Relaxed structures: In0.9375Al0.0625As0.875Sb0.125/In0.125Al0.875As0.5625Sb0.4375 on GaSb(001)

Each layer is strained to the substrate's lattice, and an alloy is one quasirandom cell.

A superlattice of the two layers (Al21As37In27Sb11), relaxed in r2SCAN:
96
Lattice="8.6394 0 0 0 8.6394 0 0 0 35.5774" pbc="T T T"
In 0.029 0.021 0.689
In 0.049 4.32 0.809
In 4.292 8.592 0.75
In 4.278 4.381 0.883
As 6.496 8.627 2.199
As 2.144 0.011 2.288
As 6.493 4.344 2.323
As 2.152 4.327 2.419
In 6.47 2.114 3.768
In 6.482 6.538 3.813
In 2.172 2.126 3.868
In 2.162 6.53 3.877
As 8.607 2.136 5.322
As 4.355 2.033 5.364
As 8.616 6.514 5.354
As 4.347 6.609 5.401
Al 4.335 0.024 6.84
In 4.401 4.3 6.755
In 8.54 4.317 6.804
In 8.632 0.013 6.894
As 2.287 0.038 8.282
As 6.359 0.026 8.29
Sb 2.171 4.304 8.399
As 6.45 4.294 8.394
In 6.376 6.513 9.827
In 6.457 2.121 9.925
In 2.28 6.617 9.922
In 2.179 2.042 10.016
As 4.345 2.113 11.517
As 8.613 2.1 11.496
As 4.357 6.516 11.517
Sb 8.618 6.525 11.479
In 4.333 4.309 12.979
In 8.623 4.23 13.063
In 4.348 8.638 13.1
In 8.61 0.075 13.185
As 2.193 4.301 14.51
As 2.183 0.005 14.64
As 6.441 4.293 14.577
As 6.453 0.015 14.703
In 2.199 2.21 16.105
In 2.194 6.417 16.091
In 6.44 6.434 16.143
In 6.431 2.195 16.193
As 0.032 2.28 17.609
As 0.016 6.329 17.585
As 4.272 2.181 17.745
As 4.294 6.443 17.735
In 0.099 8.611 18.933
Al 0.023 4.316 19.026
Al 4.199 8.638 18.993
Al 4.296 4.303 19.086
Sb 6.41 0.076 20.441
As 6.504 4.243 20.361
As 2.139 4.334 20.413
As 2.23 8.618 20.489
Al 2.095 2.177 21.738
Al 2.161 6.457 21.809
Al 6.587 2.283 21.881
In 6.48 6.376 21.945
As 0.076 2.178 23.216
Sb 4.284 2.183 23.272
As 0.155 6.466 23.283
As 4.163 6.456 23.292
Al 0.125 0.002 24.572
Al 0.141 4.319 24.586
Al 4.171 4.434 24.699
Al 4.188 8.522 24.682
Sb 6.498 4.358 26.033
As 2.128 4.343 26.075
As 2.12 8.608 26.086
Sb 6.511 8.589 26.054
Al 2.161 2.178 27.348
Al 6.454 2.163 27.532
Al 2.063 6.445 27.467
Al 6.598 6.461 27.656
Sb 0.055 2.255 28.935
Sb 4.239 2.17 29.016
As 0.068 6.361 28.956
Sb 4.272 6.471 29.032
In 0.135 8.541 30.435
Al 0.052 4.414 30.501
Al 4.156 0.006 30.566
Al 4.278 4.317 30.609
As 6.524 4.281 31.821
Sb 6.428 0.072 31.933
As 2.125 4.362 31.956
As 2.202 8.615 32.085
Al 2.06 2.206 33.29
Al 6.618 2.314 33.329
Al 2.165 6.449 33.404
In 6.477 6.378 33.453
As 0.03 2.216 34.731
Sb 4.324 2.227 34.705
As 0.12 6.449 34.815
As 4.2 6.432 34.829
